Relaxed structures from a DFT study of an adatom of Ni on free-standing monolayer GaSe

They can include metastable forms and reference structures, such as a clean host or a free molecule. Learned potentials proposed many of the starting structures, and made any amorphous part.

A slab (Ga72NiSe72, charge +2, net moment 2 μB), relaxed in r2SCAN+rVV10:
145
Lattice="22.5035 0 0 -11.2517 19.4886 0 0 0 21" pbc="T T F"
Se 0 2.241 7.569
Se -9.312 18.37 7.57
Se 9.311 18.37 7.568
Se 3.772 2.178 7.673
Se 7.514 2.167 7.69
Se 11.252 2.164 7.697
Se 14.989 2.168 7.689
Se 18.731 2.178 7.675
Se -1.885 5.436 7.694
Se 1.884 5.436 7.693
Se 5.634 5.424 7.689
Se 9.379 5.415 7.692
Se 13.124 5.415 7.692
Se 16.869 5.424 7.689
Se -3.753 8.668 7.701
Se 0 8.672 7.697
Se 3.752 8.668 7.701
Se 7.499 8.662 7.697
Se 11.252 8.658 7.692
Se 15.004 8.662 7.697
Se -5.622 11.905 7.701
Se -1.875 11.91 7.706
Se 1.874 11.91 7.705
Se 5.621 11.906 7.701
Se 9.371 11.897 7.689
Se 13.132 11.898 7.689
Se -7.486 15.139 7.692
Se 7.486 15.14 7.693
Se 11.251 15.133 7.672
Se -3.741 15.152 7.697
Se 0 15.157 7.705
Se 3.741 15.152 7.697
Se -5.602 18.403 7.693
Se -1.87 18.404 7.701
Se 1.869 18.404 7.701
Se 5.602 18.403 7.693
Ga -0.001 0.001 8.477
Ga 3.767 0.003 8.784
Ga 18.737 0.002 8.784
Ga 1.886 3.261 8.783
Ga 5.661 3.268 8.843
Ga 16.842 3.269 8.843
Ga 20.618 3.261 8.783
Ga 0 6.518 8.847
Ga 11.251 12.951 8.842
Ga -5.607 16.23 8.847
Ga 5.607 16.23 8.847
Ga 9.371 16.227 8.781
Ga 13.133 16.226 8.78
Ga 7.526 0.01 8.859
Ga 11.251 0.005 8.866
Ga 14.977 0.011 8.857
Ga 9.388 3.257 8.858
Ga 13.116 3.257 8.858
Ga 3.772 6.512 8.859
Ga 7.514 6.501 8.858
Ga 11.251 6.496 8.858
Ga 14.988 6.502 8.858
Ga 18.731 6.513 8.859
Ga -1.878 9.749 8.867
Ga 1.877 9.75 8.867
Ga 5.63 9.742 8.866
Ga 9.378 9.729 8.858
Ga 13.124 9.73 8.858
Ga 16.873 9.742 8.867
Ga -3.747 12.988 8.867
Ga 0 12.992 8.869
Ga 3.747 12.988 8.867
Ga 7.498 12.966 8.857
Ga 15.005 12.966 8.858
Ga -1.87 16.24 8.867
Ga 1.87 16.239 8.867
Ga -0.003 0.001 10.866
Ga 3.848 0.077 11.226
Ga 18.657 0.077 11.227
Ga 1.991 3.293 11.226
Ga 20.514 3.294 11.225
Ga 9.397 16.119 11.224
Ga 13.109 16.117 11.223
Ga 7.529 0.014 11.292
Ga 11.252 0.006 11.299
Ga 14.974 0.015 11.29
Ga 5.693 3.287 11.277
Ga 9.394 3.26 11.291
Ga 13.111 3.26 11.291
Ga 16.811 3.286 11.277
Ga 0.001 6.508 11.277
Ga 3.777 6.512 11.292
Ga 7.519 6.505 11.291
Ga 11.251 6.496 11.291
Ga 14.984 6.506 11.292
Ga 18.726 6.513 11.292
Ga -1.876 9.746 11.3
Ga 1.876 9.747 11.3
Ga 5.631 9.742 11.3
Ga 9.378 9.724 11.291
Ga 13.126 9.724 11.292
Ga 16.873 9.742 11.3
Ga 11.251 12.916 11.276
Ga -3.749 12.99 11.3
Ga 0 12.992 11.302
Ga 3.749 12.99 11.3
Ga 7.501 12.961 11.291
Ga 15.003 12.962 11.292
Ga -5.615 16.234 11.277
Ga -1.872 16.241 11.3
Ga 1.873 16.24 11.299
Ga 5.616 16.235 11.277
Se 0.001 2.09 12.286
Se -9.444 18.445 12.281
Se 9.443 18.444 12.287
Se 3.784 2.184 12.434
Se 18.722 2.185 12.433
Se -1.874 5.396 12.435
Se 1.874 5.395 12.436
Se 11.253 15.121 12.433
Se -7.517 15.169 12.435
Se 7.519 15.169 12.433
Se -5.642 18.414 12.435
Se 5.642 18.415 12.434
Se 7.515 2.172 12.46
Se 11.252 2.168 12.463
Se 14.989 2.171 12.46
Se 5.638 5.422 12.461
Se 9.381 5.416 12.46
Se 13.123 5.416 12.46
Se 16.865 5.422 12.46
Se 0.001 8.65 12.46
Se -3.75 8.66 12.466
Se 3.751 8.66 12.465
Se 7.504 8.66 12.463
Se 11.252 8.657 12.46
Se 15 8.661 12.463
Se -5.628 11.911 12.466
Se -1.876 11.909 12.465
Se 1.877 11.909 12.465
Se 5.628 11.912 12.465
Se 9.375 11.895 12.46
Se 13.128 11.896 12.46
Se -3.76 15.164 12.46
Se 0 15.159 12.465
Se 3.761 15.164 12.46
Se -1.877 18.407 12.466
Se 1.877 18.407 12.465
Ni 0.001 0.001 13.432

A slab (Ga72NiSe72, charge +2, net moment 2 μB), relaxed in r2SCAN+rVV10:
145
Lattice="22.5035 0 0 -11.2517 19.4886 0 0 0 21" pbc="T T F"
Se 0.016 2.174 7.576
Se 18.734 2.174 7.576
Se -1.877 5.461 7.581
Se -3.757 8.676 7.648
Se 0.003 8.676 7.648
Se -7.492 15.145 7.648
Se 3.738 15.145 7.648
Se -9.336 18.381 7.582
Se -5.612 18.402 7.648
Se 1.858 18.402 7.648
Se 5.582 18.381 7.582
Se 9.375 18.384 7.574
Se 3.765 2.168 7.667
Se 7.505 2.166 7.66
Se 11.245 2.166 7.66
Se 14.984 2.168 7.667
Se 1.884 5.425 7.668
Se 5.633 5.417 7.666
Se 9.375 5.414 7.666
Se 13.117 5.417 7.666
Se 16.865 5.425 7.668
Se 3.753 8.664 7.66
Se 7.501 8.66 7.666
Se 11.248 8.66 7.666
Se 14.996 8.664 7.66
Se -5.628 11.908 7.658
Se -1.877 11.913 7.653
Se 1.874 11.908 7.658
Se 5.623 11.903 7.661
Se 9.375 11.899 7.666
Se 13.126 11.903 7.661
Se 7.494 15.141 7.667
Se 11.255 15.141 7.667
Se -3.749 15.155 7.653
Se -0.005 15.155 7.653
Se -1.877 18.406 7.657
Ga -1.877 3.285 8.658
Ga -11.222 19.468 8.657
Ga 7.468 19.468 8.657
Ga 7.509 0.001 8.821
Ga 11.241 0.001 8.821
Ga 1.872 3.246 8.756
Ga 16.878 3.246 8.756
Ga 5.651 3.259 8.825
Ga 9.375 3.253 8.828
Ga 13.098 3.259 8.825
Ga -3.748 6.519 8.791
Ga -0.006 6.519 8.791
Ga 3.773 6.512 8.825
Ga 7.509 6.501 8.832
Ga 11.241 6.501 8.832
Ga 14.977 6.512 8.825
Ga 5.629 9.74 8.828
Ga 9.375 9.733 8.832
Ga 13.12 9.74 8.828
Ga -1.877 9.756 8.813
Ga 1.88 9.75 8.821
Ga 16.87 9.75 8.821
Ga -3.751 12.992 8.819
Ga -0.003 12.992 8.819
Ga 3.746 12.983 8.821
Ga 7.497 12.962 8.825
Ga 11.253 12.962 8.825
Ga 15.004 12.983 8.822
Ga -9.356 16.231 8.791
Ga -5.617 16.233 8.813
Ga -1.877 16.238 8.819
Ga 1.863 16.233 8.813
Ga 5.602 16.231 8.791
Ga 9.375 16.241 8.756
Ga -7.484 19.473 8.791
Ga 3.73 19.473 8.791
Ga -1.877 3.354 11.074
Ga -11.162 19.434 11.074
Ga 7.409 19.434 11.074
Ga 2.035 3.34 11.203
Ga 16.714 3.34 11.203
Ga -3.755 6.521 11.224
Ga 0.001 6.522 11.224
Ga -1.877 9.753 11.246
Ga 9.375 16.052 11.203
Ga -9.357 16.223 11.224
Ga -5.619 16.235 11.246
Ga 1.865 16.235 11.246
Ga 5.603 16.223 11.224
Ga -7.478 19.478 11.224
Ga 3.724 19.478 11.224
Ga 7.508 0 11.254
Ga 11.242 0 11.254
Ga 5.669 3.265 11.258
Ga 9.375 3.254 11.262
Ga 13.081 3.265 11.258
Ga 3.787 6.525 11.258
Ga 7.512 6.502 11.265
Ga 11.238 6.502 11.265
Ga 14.963 6.525 11.258
Ga 5.63 9.74 11.263
Ga 9.375 9.73 11.266
Ga 13.119 9.74 11.263
Ga 1.878 9.75 11.254
Ga 16.871 9.75 11.254
Ga 7.493 12.944 11.259
Ga 11.257 12.944 11.259
Ga -3.751 12.992 11.252
Ga -0.003 12.992 11.252
Ga 3.745 12.984 11.254
Ga 15.004 12.984 11.254
Ga -1.877 16.238 11.252
Se -0.067 2.127 12.278
Se 18.817 2.127 12.278
Se 9.375 18.48 12.28
Se 3.76 2.157 12.408
Se 7.505 2.16 12.431
Se 11.244 2.16 12.431
Se 14.99 2.157 12.408
Se -1.877 5.398 12.379
Se 1.872 5.426 12.408
Se 5.63 5.416 12.431
Se 9.375 5.412 12.433
Se 13.119 5.416 12.431
Se 16.878 5.426 12.408
Se -3.75 8.656 12.41
Se -0.004 8.656 12.41
Se 3.748 8.668 12.431
Se 7.499 8.661 12.433
Se 11.25 8.661 12.434
Se 15.001 8.668 12.432
Se -5.626 11.91 12.42
Se -1.877 11.907 12.416
Se 1.872 11.91 12.42
Se 5.618 11.906 12.431
Se 9.375 11.902 12.431
Se 13.132 11.906 12.431
Se -7.506 15.161 12.41
Se -3.753 15.158 12.416
Se 0 15.158 12.416
Se 3.752 15.161 12.41
Se 7.487 15.152 12.409
Se 11.262 15.152 12.409
Se -9.391 18.412 12.378
Se -5.632 18.406 12.41
Se -1.877 18.403 12.42
Se 1.878 18.405 12.41
Se 5.637 18.412 12.378
Ni 20.627 1.082 13.426

A slab (Ga72NiSe72), relaxed in r2SCAN+rVV10:
145
Lattice="22.5035 0 0 -11.2517 19.4886 0 0 0 21" pbc="T T F"
Se 0.001 2.267 7.818
Se -9.288 18.356 7.818
Se 7.508 2.169 7.948
Se 5.632 5.418 7.948
Se 3.754 8.67 7.949
Se -1.867 18.405 7.95
Se 9.319 18.372 7.892
Se 18.756 2.146 8.008
Se 3.756 2.169 7.954
Se 11.259 2.166 7.96
Se 15.01 2.167 7.968
Se -1.881 5.413 7.977
Se 1.882 5.423 7.966
Se 9.382 5.417 7.954
Se 13.13 5.414 7.962
Se 16.879 5.406 7.968
Se -3.751 8.662 7.957
Se 0 8.666 7.952
Se 7.505 8.668 7.96
Se 11.254 8.664 7.961
Se 15.002 8.662 7.964
Se -5.626 11.909 7.957
Se -1.875 11.91 7.958
Se 1.88 11.914 7.962
Se 5.629 11.918 7.96
Se 9.381 11.915 7.968
Se 13.121 11.914 7.968
Se -7.504 15.153 7.976
Se -3.747 15.156 7.952
Se 0.006 15.16 7.962
Se 3.759 15.163 7.969
Se 7.519 15.172 8.03
Se 11.236 15.17 8.008
Se -5.614 18.407 7.965
Se 1.884 18.405 7.96
Se 5.647 18.414 8.029
Ga 0.036 0.021 8.699
Ga 3.751 -0.001 9.106
Ga 7.518 0.006 9.112
Ga 11.258 -0.002 9.116
Ga 14.993 0.008 9.14
Ga -1.866 3.244 9.134
Ga 1.874 3.248 9.108
Ga 13.132 3.25 9.124
Ga 16.874 3.249 9.145
Ga 5.637 3.255 9.111
Ga 9.382 3.251 9.113
Ga 0 6.507 9.12
Ga 3.765 6.508 9.112
Ga 7.507 6.499 9.113
Ga 11.255 6.498 9.119
Ga 15.003 6.495 9.124
Ga 18.744 6.503 9.128
Ga -5.624 9.745 9.12
Ga -1.875 9.744 9.117
Ga 1.877 9.745 9.115
Ga 9.38 9.748 9.124
Ga 13.127 9.746 9.124
Ga 5.627 9.751 9.116
Ga -3.751 12.992 9.117
Ga 0.001 12.993 9.119
Ga 3.755 12.996 9.126
Ga 7.504 12.981 9.14
Ga 11.25 12.989 9.144
Ga 15.004 12.981 9.127
Ga -5.617 16.236 9.119
Ga -1.873 16.242 9.115
Ga 1.881 16.242 9.126
Ga -9.376 16.25 9.132
Ga 5.619 16.236 9.163
Ga 9.387 16.269 9.206
Ga 7.531 19.484 9.205
Ga 0.121 0.068 11.089
Ga 7.514 0.004 11.541
Ga 5.635 3.253 11.542
Ga 9.379 3.251 11.545
Ga -0.001 6.506 11.548
Ga 3.76 6.506 11.541
Ga 7.505 6.497 11.545
Ga -1.876 9.744 11.55
Ga 1.874 9.743 11.547
Ga 5.621 9.742 11.548
Ga -3.751 12.992 11.55
Ga -0.002 12.991 11.549
Ga -5.618 16.235 11.548
Ga -1.877 16.241 11.547
Ga -0.004 19.486 11.548
Ga 14.976 0.003 11.566
Ga -1.858 3.238 11.581
Ga 1.866 3.242 11.557
Ga 16.879 3.244 11.575
Ga 13.13 3.25 11.556
Ga 11.253 6.497 11.551
Ga 15.003 6.495 11.556
Ga 18.745 6.506 11.556
Ga -5.624 9.746 11.552
Ga 9.38 9.746 11.556
Ga 13.127 9.745 11.556
Ga 3.748 12.99 11.559
Ga 7.49 12.968 11.566
Ga 11.249 12.994 11.575
Ga 15.006 12.982 11.556
Ga 1.872 16.239 11.559
Ga 5.608 16.231 11.589
Ga -9.377 16.259 11.579
Ga -7.51 19.484 11.555
Ga 9.366 16.292 11.662
Ga 7.541 19.453 11.661
Se 3.756 2.168 12.693
Se 7.504 2.167 12.704
Se 11.25 2.165 12.706
Se 14.996 2.169 12.729
Se 18.761 2.174 12.736
Se -1.88 5.429 12.701
Se 1.885 5.424 12.687
Se 5.629 5.415 12.704
Se 9.377 5.414 12.707
Se 13.125 5.416 12.714
Se 16.876 5.418 12.722
Se -3.752 8.669 12.715
Se 0 8.666 12.711
Se 3.75 8.661 12.709
Se 7.5 8.66 12.706
Se 11.253 8.659 12.714
Se 15.004 8.663 12.711
Se -5.621 11.906 12.715
Se -1.877 11.909 12.708
Se 1.869 11.905 12.709
Se 5.613 11.892 12.723
Se 9.376 11.902 12.728
Se 13.13 11.906 12.722
Se -7.491 15.148 12.701
Se 3.729 15.146 12.735
Se 7.477 15.115 12.724
Se -3.747 15.156 12.711
Se -0.007 15.155 12.709
Se 11.264 15.159 12.736
Se -5.613 18.409 12.688
Se -1.876 18.405 12.709
Se 1.853 18.403 12.723
Se 5.576 18.406 12.724
Se 0.01 2.229 12.79
Se -9.325 18.387 12.779
Se 9.18 18.292 13.033
Ni 11.112 19.419 13.182

A slab (Ga72NiSe72, net moment 2 μB), relaxed in r2SCAN+rVV10:
145
Lattice="22.5035 0 0 -11.2517 19.4886 0 0 0 21" pbc="T T F"
Se -0.01 2.252 7.894
Se -9.307 18.355 7.896
Se 7.496 2.165 8.046
Se 11.249 2.164 8.044
Se 15.001 2.166 8.042
Se 5.623 5.409 8.045
Se 9.372 5.411 8.042
Se 13.121 5.412 8.038
Se 16.871 5.411 8.033
Se -3.751 8.667 8.027
Se 0.001 8.669 8.033
Se 3.752 8.665 8.041
Se 7.498 8.66 8.044
Se 11.247 8.658 8.038
Se 14.999 8.66 8.035
Se -5.622 11.907 8.027
Se -1.872 11.912 8.039
Se 1.881 11.914 8.043
Se 5.628 11.913 8.043
Se 9.376 11.909 8.042
Se 13.122 11.906 8.033
Se -3.744 15.155 8.035
Se 0.006 15.16 8.044
Se 3.758 15.162 8.047
Se -1.871 18.406 8.041
Se 1.879 18.406 8.043
Se 9.311 18.369 7.982
Se 3.741 2.16 8.096
Se 18.75 2.159 8.07
Se -1.884 5.422 8.058
Se 1.879 5.425 8.054
Se -7.498 15.147 8.06
Se 7.511 15.161 8.078
Se 11.245 15.16 8.07
Se -5.614 18.403 8.054
Se 5.633 18.413 8.078
Ga 0.002 0.002 8.894
Ga 7.511 0 9.206
Ga 14.995 0.006 9.213
Ga 18.762 0 9.248
Ga -1.858 3.241 9.189
Ga 1.835 3.237 9.201
Ga 9.374 3.247 9.204
Ga 13.125 3.248 9.201
Ga 5.635 3.253 9.22
Ga 16.867 3.255 9.208
Ga 0.001 6.511 9.2
Ga 3.755 6.504 9.206
Ga 7.499 6.495 9.204
Ga 11.248 6.494 9.199
Ga 14.997 6.495 9.195
Ga 18.735 6.509 9.195
Ga -5.625 9.745 9.19
Ga -1.877 9.746 9.195
Ga 1.876 9.747 9.2
Ga 5.625 9.748 9.204
Ga 9.375 9.743 9.201
Ga 13.123 9.741 9.195
Ga -3.75 12.991 9.196
Ga 0.003 12.994 9.201
Ga 3.755 12.996 9.207
Ga 7.502 12.984 9.213
Ga 11.252 12.981 9.207
Ga 15.004 12.971 9.196
Ga -5.613 16.235 9.202
Ga -1.872 16.24 9.201
Ga 1.881 16.242 9.207
Ga 5.625 16.24 9.225
Ga 9.381 16.25 9.248
Ga -9.374 16.26 9.19
Ga -7.53 19.46 9.202
Ga 0.003 19.486 9.203
Ga 0.934 0.537 11.063
Ga 7.513 -0.002 11.635
Ga 14.998 0.003 11.641
Ga 9.377 3.247 11.636
Ga 13.125 3.249 11.633
Ga 5.645 3.259 11.649
Ga 16.862 3.255 11.638
Ga 20.609 3.258 11.634
Ga -0.002 6.511 11.628
Ga 3.754 6.505 11.635
Ga 7.5 6.498 11.636
Ga 11.248 6.495 11.63
Ga 14.996 6.496 11.627
Ga 18.73 6.518 11.622
Ga -5.625 9.744 11.622
Ga -1.877 9.746 11.627
Ga 1.875 9.748 11.632
Ga 5.624 9.748 11.635
Ga 9.376 9.743 11.633
Ga 13.123 9.74 11.627
Ga -3.75 12.99 11.628
Ga 0.003 12.994 11.631
Ga 3.754 12.996 11.639
Ga 7.501 12.988 11.641
Ga 11.25 12.977 11.637
Ga 15.01 12.961 11.623
Ga -5.614 16.232 11.631
Ga -1.872 16.238 11.633
Ga 1.88 16.241 11.639
Ga 13.127 16.219 11.635
Ga 0.003 19.485 11.635
Ga 3.726 0.001 11.657
Ga 1.862 3.223 11.657
Ga 5.628 16.242 11.654
Ga 9.394 16.288 11.687
Ga 7.549 19.481 11.688
Se 3.763 2.173 12.805
Se 7.509 2.161 12.805
Se 11.251 2.164 12.793
Se 14.994 2.17 12.801
Se 18.743 2.183 12.797
Se -1.897 5.441 12.765
Se 1.875 5.43 12.786
Se 5.626 5.422 12.805
Se 9.375 5.413 12.794
Se 13.123 5.415 12.79
Se 16.869 5.422 12.793
Se -3.755 8.672 12.791
Se -0.002 8.67 12.794
Se 3.749 8.667 12.796
Se 7.5 8.662 12.793
Se 11.251 8.658 12.79
Se 15.002 8.662 12.783
Se -5.619 11.899 12.791
Se -1.874 11.91 12.787
Se 1.876 11.911 12.793
Se 5.624 11.908 12.8
Se 9.376 11.902 12.801
Se 13.13 11.899 12.793
Se -7.488 15.124 12.766
Se 7.505 15.147 12.796
Se 11.261 15.142 12.796
Se -3.744 15.151 12.795
Se 0.002 15.157 12.793
Se 3.749 15.157 12.806
Se -5.608 18.399 12.787
Se -1.869 18.402 12.797
Se 1.873 18.405 12.801
Se 5.617 18.415 12.796
Se -0.069 2.34 12.995
Se -9.249 18.257 13.002
Se 9.294 18.36 12.953
Ni 0.041 0.017 13.106

A slab (Ga72NiSe72, charge +1, net moment 1 μB), relaxed in r2SCAN+rVV10:
145
Lattice="22.5035 0 0 -11.2517 19.4886 0 0 0 21" pbc="T T F"
Se -0.005 2.225 7.658
Se 3.755 2.168 7.721
Se 7.501 2.165 7.731
Se 11.248 2.164 7.729
Se 14.994 2.167 7.727
Se 18.738 2.173 7.709
Se -1.882 5.43 7.72
Se 1.879 5.424 7.73
Se 5.626 5.413 7.731
Se 9.373 5.412 7.727
Se 13.121 5.413 7.723
Se 16.87 5.418 7.722
Se -3.751 8.668 7.719
Se 0.002 8.668 7.725
Se 3.752 8.665 7.73
Se 7.498 8.659 7.729
Se 11.248 8.657 7.723
Se 15.001 8.66 7.72
Se -5.621 11.906 7.719
Se -1.871 11.912 7.727
Se 1.879 11.913 7.731
Se 5.627 11.91 7.731
Se 9.373 11.901 7.726
Se 13.127 11.901 7.721
Se -7.49 15.143 7.718
Se 11.251 15.14 7.709
Se -3.744 15.157 7.726
Se 0.005 15.16 7.731
Se 3.754 15.16 7.731
Se 7.501 15.152 7.735
Se -9.329 18.372 7.659
Se -5.615 18.404 7.729
Se -1.872 18.406 7.729
Se 1.875 18.407 7.731
Se 5.621 18.409 7.736
Se 9.336 18.382 7.674
Ga 0.009 0.006 8.627
Ga 3.763 0 8.861
Ga 7.515 0.003 8.891
Ga 11.253 0.002 8.893
Ga 14.99 0.007 8.893
Ga 18.742 0.016 8.867
Ga 1.882 3.258 8.861
Ga 5.636 3.254 8.889
Ga 9.378 3.251 8.891
Ga 13.117 3.253 8.889
Ga 16.859 3.259 8.882
Ga 20.605 3.266 8.854
Ga -0.003 6.509 8.883
Ga 3.76 6.507 8.892
Ga 7.505 6.496 8.891
Ga 11.248 6.494 8.888
Ga 14.991 6.499 8.883
Ga 18.738 6.51 8.882
Ga -1.877 9.748 8.886
Ga 1.878 9.749 8.891
Ga 5.628 9.744 8.893
Ga 9.375 9.733 8.888
Ga 13.124 9.733 8.883
Ga 16.875 9.743 8.882
Ga -3.748 12.989 8.886
Ga 0.003 12.994 8.891
Ga 3.753 12.993 8.893
Ga 7.501 12.979 8.893
Ga 11.252 12.97 8.881
Ga 15.007 12.973 8.881
Ga -5.616 16.232 8.882
Ga -1.87 16.24 8.891
Ga 1.877 16.242 8.893
Ga 5.623 16.239 8.892
Ga 9.384 16.223 8.867
Ga 13.131 16.211 8.853
Ga 0.042 0.027 11.024
Ga 3.797 0.034 11.299
Ga 7.516 0.002 11.323
Ga 11.253 0.002 11.325
Ga 14.991 0.008 11.324
Ga 18.713 0.063 11.305
Ga 1.928 3.272 11.299
Ga 5.647 3.26 11.323
Ga 9.38 3.251 11.324
Ga 13.114 3.254 11.321
Ga 16.841 3.27 11.316
Ga 20.542 3.3 11.29
Ga -0.005 6.509 11.312
Ga 3.76 6.508 11.323
Ga 7.505 6.497 11.324
Ga 11.247 6.494 11.32
Ga 14.988 6.501 11.315
Ga 18.732 6.519 11.313
Ga -1.877 9.748 11.318
Ga 1.877 9.75 11.323
Ga 5.628 9.745 11.325
Ga 9.375 9.73 11.321
Ga 13.125 9.729 11.315
Ga 16.874 9.742 11.315
Ga 11.252 12.948 11.315
Ga -3.748 12.989 11.318
Ga 0.003 12.994 11.322
Ga 3.754 12.995 11.326
Ga 7.503 12.979 11.324
Ga 15.012 12.964 11.313
Ga 13.129 16.138 11.288
Ga -5.618 16.231 11.312
Ga -1.87 16.24 11.323
Ga 1.879 16.242 11.326
Ga 5.629 16.243 11.321
Ga 9.41 16.173 11.304
Se -0.039 2.205 12.424
Se -9.363 18.352 12.422
Se 9.385 18.41 12.425
Se 3.752 2.166 12.489
Se 7.502 2.164 12.488
Se 11.248 2.166 12.487
Se 14.992 2.172 12.486
Se 18.731 2.191 12.493
Se -1.89 5.432 12.473
Se 1.871 5.412 12.475
Se 5.625 5.415 12.488
Se 9.375 5.413 12.487
Se 13.122 5.415 12.483
Se 16.868 5.424 12.479
Se -3.754 8.669 12.482
Se 0 8.662 12.482
Se 3.75 8.664 12.488
Se 7.499 8.658 12.487
Se 11.251 8.657 12.483
Se 15.001 8.661 12.48
Se -5.621 11.903 12.482
Se -1.873 11.911 12.482
Se 1.879 11.913 12.485
Se 5.628 11.911 12.489
Se 9.376 11.897 12.486
Se 13.132 11.896 12.479
Se -7.493 15.136 12.473
Se 11.263 15.124 12.492
Se -3.75 15.157 12.481
Se 0.004 15.159 12.486
Se 3.762 15.164 12.488
Se 7.517 15.163 12.477
Se -5.629 18.404 12.475
Se -1.874 18.404 12.488
Se 1.878 18.407 12.49
Se 5.638 18.418 12.477
Ni 0.028 0.016 13.342

A slab (Ga72NiSe72, charge +1, net moment 1 μB), relaxed in r2SCAN+rVV10:
145
Lattice="22.5035 0 0 -11.2517 19.4886 0 0 0 21" pbc="T T F"
Se 0.015 2.179 7.61
Se 18.735 2.18 7.609
Se -1.876 5.441 7.62
Se -9.349 18.391 7.609
Se 5.596 18.391 7.61
Se 9.375 18.395 7.616
Se 3.76 2.167 7.656
Se 7.503 2.166 7.656
Se 11.247 2.166 7.655
Se 14.99 2.167 7.654
Se 1.882 5.42 7.659
Se 5.629 5.416 7.66
Se 9.375 5.415 7.658
Se 13.121 5.416 7.66
Se 16.869 5.42 7.657
Se -3.755 8.667 7.656
Se 0.002 8.667 7.656
Se 3.752 8.663 7.66
Se 7.501 8.662 7.661
Se 11.249 8.662 7.66
Se 14.998 8.663 7.659
Se -5.628 11.908 7.657
Se -1.876 11.909 7.656
Se 1.875 11.908 7.658
Se 5.625 11.908 7.661
Se 9.375 11.906 7.664
Se 13.125 11.908 7.66
Se -7.498 15.151 7.654
Se -3.75 15.154 7.654
Se -0.003 15.154 7.654
Se 3.744 15.151 7.654
Se 7.498 15.151 7.662
Se 11.252 15.151 7.661
Se -5.618 18.403 7.652
Se -1.877 18.404 7.655
Se 1.864 18.403 7.651
Ga -1.877 3.266 8.728
Ga -11.227 19.485 8.715
Ga 7.475 19.486 8.715
Ga 7.506 0.001 8.817
Ga 11.244 0.001 8.817
Ga 1.883 3.252 8.791
Ga 5.639 3.253 8.819
Ga 9.375 3.251 8.819
Ga 13.111 3.253 8.818
Ga 16.866 3.252 8.79
Ga -3.754 6.504 8.805
Ga 0.001 6.505 8.806
Ga 3.762 6.504 8.822
Ga 7.505 6.499 8.822
Ga 11.245 6.499 8.822
Ga 14.989 6.503 8.82
Ga -1.876 9.748 8.816
Ga 1.878 9.747 8.821
Ga 5.628 9.742 8.823
Ga 9.375 9.738 8.824
Ga 13.122 9.742 8.822
Ga 16.872 9.747 8.82
Ga -3.751 12.991 8.818
Ga -0.002 12.99 8.818
Ga 3.747 12.987 8.82
Ga 7.499 12.979 8.823
Ga 11.252 12.979 8.822
Ga 15.003 12.986 8.819
Ga -9.367 16.237 8.802
Ga -5.62 16.236 8.814
Ga -1.877 16.238 8.816
Ga 1.868 16.236 8.813
Ga 5.614 16.237 8.802
Ga 9.375 16.242 8.786
Ga -7.491 19.484 8.8
Ga 3.737 19.484 8.8
Ga -11.187 19.459 11.135
Ga 7.435 19.46 11.136
Ga 7.506 0 11.249
Ga 11.244 0 11.249
Ga -1.876 3.303 11.152
Ga 1.981 3.297 11.232
Ga 16.77 3.297 11.231
Ga 0.004 6.505 11.239
Ga 18.745 6.504 11.238
Ga -1.877 9.746 11.248
Ga -3.751 12.99 11.25
Ga -0.002 12.99 11.25
Ga 9.375 16.105 11.226
Ga -9.365 16.233 11.235
Ga -5.62 16.236 11.245
Ga -1.877 16.238 11.248
Ga 1.868 16.236 11.245
Ga 5.612 16.233 11.235
Ga -7.485 19.485 11.234
Ga 3.731 19.485 11.233
Ga 5.652 3.255 11.252
Ga 9.375 3.252 11.251
Ga 13.098 3.255 11.25
Ga 3.768 6.51 11.255
Ga 7.506 6.499 11.255
Ga 11.244 6.499 11.254
Ga 14.982 6.51 11.253
Ga 1.877 9.746 11.252
Ga 5.628 9.741 11.255
Ga 9.375 9.737 11.257
Ga 13.122 9.741 11.254
Ga 16.873 9.746 11.251
Ga -7.5 12.986 11.251
Ga 3.747 12.987 11.252
Ga 7.495 12.966 11.256
Ga 11.256 12.966 11.255
Se -0.011 2.154 12.327
Se 18.762 2.154 12.327
Se 9.375 18.441 12.299
Se 3.773 2.157 12.416
Se 7.508 2.162 12.418
Se 11.243 2.162 12.417
Se 14.977 2.158 12.415
Se -1.877 5.404 12.393
Se 1.879 5.423 12.416
Se 5.63 5.414 12.418
Se 9.375 5.413 12.418
Se 13.12 5.414 12.416
Se 16.871 5.422 12.415
Se -3.752 8.656 12.408
Se -0.001 8.657 12.409
Se 3.751 8.665 12.42
Se 7.5 8.661 12.42
Se 11.25 8.661 12.42
Se 14.999 8.665 12.419
Se -5.626 11.909 12.415
Se -1.877 11.906 12.412
Se 1.873 11.909 12.415
Se 5.621 11.906 12.421
Se 9.375 11.905 12.421
Se 13.13 11.906 12.42
Se -7.503 15.159 12.407
Se -3.752 15.156 12.411
Se -0.001 15.156 12.411
Se 3.75 15.159 12.408
Se 7.487 15.151 12.418
Se 11.264 15.151 12.418
Se -9.381 18.41 12.392
Se -5.627 18.404 12.406
Se -1.876 18.402 12.412
Se 1.874 18.404 12.406
Se 5.628 18.411 12.391
Ni 20.627 1.092 13.391
